Relaxed structures: I4/mcm Hf2Ge(101) on Cmcm TiSi2(001)

4 cells of Hf2Ge(101) on 5 of TiSi2(001), with [1-3-1] along [510]; the film is strained by +3.9% and +3.4% in the plane and −1.6% along its normal. The learned potential PET-MAD placed the film on the substrate, for up to three pairs of terminations. DFT then relaxed up to 6 Å on each side of the interface, with the rest of the substrate held and the rest of the film rigid, and the same atoms of each slab alone.

The interface (24 Ge, 48 Hf, 70 Si and 35 Ti atoms), relaxed in r2SCAN+rVV10:
177
Lattice="-8.806 -6.7505 0 8.806 -6.7505 0 0 0 38.4" pbc="T T F"
Si -7.045 -6.157 7.583
Si -3.522 -6.157 7.583
Si 0 -6.157 7.583
Si 3.523 -6.157 7.583
Si 7.045 -6.157 7.583
Si -3.523 -10.126 7.734
Si -0.001 -10.126 7.734
Si 3.522 -10.126 7.734
Si -1.762 -3.376 7.734
Si 1.761 -3.376 7.734
Ti -5.282 -8.126 7.784
Ti -1.759 -8.126 7.784
Ti 1.763 -8.126 7.784
Ti 5.285 -8.126 7.784
Ti 0.002 -1.375 7.784
Si -1.758 -10.113 9.441
Si 1.765 -10.113 9.441
Si -3.519 -3.363 9.441
Si 0.003 -3.363 9.441
Si 3.526 -3.363 9.441
Ti 0.001 -12.127 9.467
Si -7.044 -7.538 9.501
Si -3.521 -7.538 9.501
Si 0.001 -7.538 9.501
Si 3.523 -7.538 9.501
Si 7.046 -7.538 9.501
Ti -5.283 -5.376 9.467
Ti -1.76 -5.376 9.467
Ti 1.762 -5.376 9.467
Ti 5.285 -5.376 9.467
Si -3.523 -10.134 11.257
Si 0 -10.134 11.257
Si 3.522 -10.134 11.257
Ti -5.283 -8.152 11.283
Ti -1.761 -8.152 11.283
Ti 1.762 -8.152 11.283
Ti 5.284 -8.152 11.283
Si -7.045 -5.938 11.254
Si -3.523 -5.938 11.254
Si -0.001 -5.938 11.254
Si 3.522 -5.938 11.254
Si 7.044 -5.938 11.254
Si -1.762 -3.383 11.257
Si 1.761 -3.383 11.257
Ti 0 -1.401 11.283
Ti 0 -12.109 13.015
Si -1.761 -10.122 13.015
Si 1.761 -10.122 13.015
Si -7.045 -7.539 13.015
Si -3.522 -7.539 13.015
Si 0 -7.539 13.015
Si 3.522 -7.539 13.015
Si 7.045 -7.539 13.015
Ti -5.284 -5.359 13.015
Ti -1.761 -5.359 13.015
Ti 1.761 -5.359 13.015
Ti 5.284 -5.359 13.015
Si -3.522 -3.372 13.015
Si 0 -3.372 13.015
Si 3.522 -3.372 13.015
Si -3.534 -10.134 14.78
Si -0.006 -10.108 14.786
Si 3.525 -10.127 14.802
Ti -5.29 -8.133 14.775
Ti -1.778 -8.119 14.798
Ti 1.752 -8.119 14.798
Ti 5.304 -8.142 14.798
Si -7.03 -5.971 14.807
Si -3.561 -5.962 14.792
Si 0.028 -5.955 14.774
Si 3.54 -5.98 14.798
Si 7.044 -5.996 14.826
Si -1.779 -3.374 14.781
Si 1.782 -3.386 14.793
Ti -0.005 -1.375 14.817
Ti 0.027 -12.073 16.541
Ti -1.754 -5.389 16.454
Si -1.823 -10.123 16.55
Si 1.725 -10.102 16.6
Si 3.567 -7.609 16.556
Si -6.984 -7.523 16.622
Si -3.638 -7.494 16.598
Si -0.021 -7.308 16.649
Ti 1.831 -5.396 16.57
Ti 5.253 -5.402 16.576
Ti -5.301 -5.343 16.639
Si -3.499 -3.388 16.62
Si -0.035 -3.384 16.558
Si 7.017 -7.372 16.717
Si 3.622 -3.366 16.654
Ti -1.892 -8.071 18.142
Si 1.756 -3.365 18.087
Ti 1.733 -8.087 18.21
Ti 0.018 -1.333 18.235
Si 3.473 -10.022 18.299
Si -0.128 -9.899 18.276
Si -1.687 -3.489 18.324
Si -3.424 -10.301 18.404
Ti 5.318 -8.328 18.432
Si -3.25 -5.807 18.415
Si 3.666 -6.3 18.516
Si -6.995 -6.06 18.527
Ti -5.24 -8.118 18.558
Si -0.478 -12.098 19.115
Si 1.132 -5.77 19.439
Hf 5.986 -6.072 20.094
Hf -5.012 -5.009 20.188
Ge 1.394 -10.266 20.424
Hf -0.288 -7.965 20.372
Ge -3.106 -7.24 20.408
Hf 1.643 -2.861 20.517
Ge -1.121 -1.94 20.476
Ge 3.412 -5.125 20.681
Hf -1.406 -4.863 20.715
Hf 3.106 -7.924 20.857
Hf -3.548 -9.816 21.027
Hf -7.829 -6.501 21.039
Hf -0.956 -10.89 22.116
Hf 5.534 -9.107 22.175
Hf -5.351 -7.535 22.197
Hf 1.134 -5.741 22.259
Ge 7.391 -6.957 22.511
Ge -3.55 -5.258 22.527
Ge 0.9 -8.66 22.641
Ge 3.036 -3.581 22.716
Hf 2.553 -10.994 22.946
Hf -1.841 -7.62 22.965
Hf 4.74 -5.908 22.996
Hf 0.272 -2.519 23.036
Hf -3.502 -9.726 24.237
Hf 3.121 -8.056 24.217
Hf -7.939 -6.336 24.238
Hf -1.335 -4.672 24.223
Ge -1.791 -12.041 24.588
Ge -6.207 -8.659 24.639
Ge 0.406 -6.999 24.625
Ge -4.003 -3.629 24.576
Hf 0.041 -9.853 25.009
Hf 6.631 -8.167 24.959
Hf -4.355 -6.457 24.99
Hf 2.235 -4.78 25.059
Hf 2.525 -10.93 26.236
Hf -1.878 -7.555 26.236
Hf 4.727 -5.867 26.236
Hf 0.324 -2.492 26.236
Ge -2.244 -10.413 26.652
Ge 4.36 -8.725 26.652
Ge -6.647 -7.038 26.652
Ge -0.043 -5.35 26.652
Hf -0.519 -12.724 27.033
Hf -4.921 -9.349 27.033
Hf 1.683 -7.661 27.033
Hf -2.72 -4.286 27.033
Hf 0.005 -9.765 28.283
Hf 6.609 -8.077 28.283
Hf -4.398 -6.39 28.283
Hf 2.206 -4.702 28.283
Ge 1.712 -12.091 28.661
Ge -2.691 -8.716 28.661
Ge 3.914 -7.028 28.661
Ge -0.489 -3.653 28.661
Hf 3.594 -9.927 29.109
Hf -0.809 -6.552 29.109
Hf 5.795 -4.864 29.109
Hf 1.392 -1.489 29.109
Hf -0.539 -12.811 30.192
Hf -4.943 -9.436 30.192
Hf 1.662 -7.748 30.192
Hf -2.741 -4.373 30.192
Ge 1.228 -10.529 30.831
Ge -3.175 -7.154 30.831
Ge 3.429 -5.466 30.831
Ge -0.974 -2.091 30.831
Hf -1.272 -9.313 30.91
Hf 5.332 -7.625 30.91
Hf -5.675 -5.938 30.91
Hf 0.929 -4.25 30.91

The strained slab of I4/mcm Hf2Ge(101) alone (24 Ge and 48 Hf atoms), relaxed in r2SCAN+rVV10:
72
Lattice="-8.806 -6.7505 0 8.806 -6.7505 0 0 0 24" pbc="T T F"
Ge 1.31 -10.316 6.739
Hf -0.468 -7.968 6.719
Ge -3.093 -6.942 6.74
Hf 6.136 -6.28 6.719
Ge 3.512 -5.254 6.737
Hf -4.871 -4.592 6.719
Hf 1.733 -2.905 6.719
Ge -0.892 -1.879 6.738
Hf -3.508 -9.719 7.425
Hf 3.097 -8.032 7.425
Hf -7.91 -6.343 7.425
Hf -1.305 -4.655 7.425
Hf -1.013 -10.87 8.496
Hf 5.591 -9.183 8.496
Hf -5.416 -7.496 8.497
Hf 1.189 -5.807 8.495
Ge 0.872 -8.705 8.962
Ge 7.476 -7.017 8.961
Ge -3.531 -5.33 8.961
Ge 3.073 -3.642 8.961
Hf 2.57 -11.018 9.326
Hf -1.832 -7.643 9.326
Hf 4.772 -5.955 9.326
Hf 0.369 -2.58 9.326
Hf -3.51 -9.735 10.6
Hf 3.094 -8.047 10.6
Hf -7.913 -6.36 10.6
Hf -1.309 -4.672 10.6
Ge -1.781 -12.064 10.959
Ge -6.184 -8.688 10.96
Ge 0.42 -7 10.959
Ge -3.983 -3.625 10.959
Hf 0.039 -9.84 11.387
Hf 6.643 -8.153 11.387
Hf -4.364 -6.465 11.388
Hf 2.24 -4.777 11.387
Hf 2.531 -10.942 12.6
Hf -1.872 -7.567 12.6
Hf 4.733 -5.88 12.6
Hf 0.33 -2.504 12.6
Ge -2.238 -10.425 13.016
Ge 4.366 -8.737 13.016
Ge -6.641 -7.05 13.016
Ge -0.037 -5.362 13.016
Hf -0.513 -12.736 13.397
Hf -4.915 -9.361 13.397
Hf 1.689 -7.673 13.397
Hf -2.714 -4.298 13.397
Hf 0.011 -9.777 14.646
Hf 6.615 -8.089 14.646
Hf -4.392 -6.402 14.646
Hf 2.212 -4.714 14.646
Ge 1.718 -12.103 15.024
Ge -2.685 -8.728 15.024
Ge 3.92 -7.04 15.024
Ge -0.483 -3.665 15.024
Hf 3.6 -9.939 15.473
Hf -0.803 -6.564 15.473
Hf 5.801 -4.876 15.473
Hf 1.398 -1.501 15.473
Hf -0.534 -12.823 16.556
Hf -4.936 -9.448 16.556
Hf 1.668 -7.76 16.556
Hf -2.735 -4.385 16.556
Ge 1.234 -10.541 17.195
Ge -3.169 -7.166 17.195
Ge 3.435 -5.478 17.195
Ge -0.968 -2.103 17.195
Hf -1.266 -9.325 17.274
Hf 5.338 -7.637 17.274
Hf -5.669 -5.949 17.274
Hf 0.935 -4.262 17.274
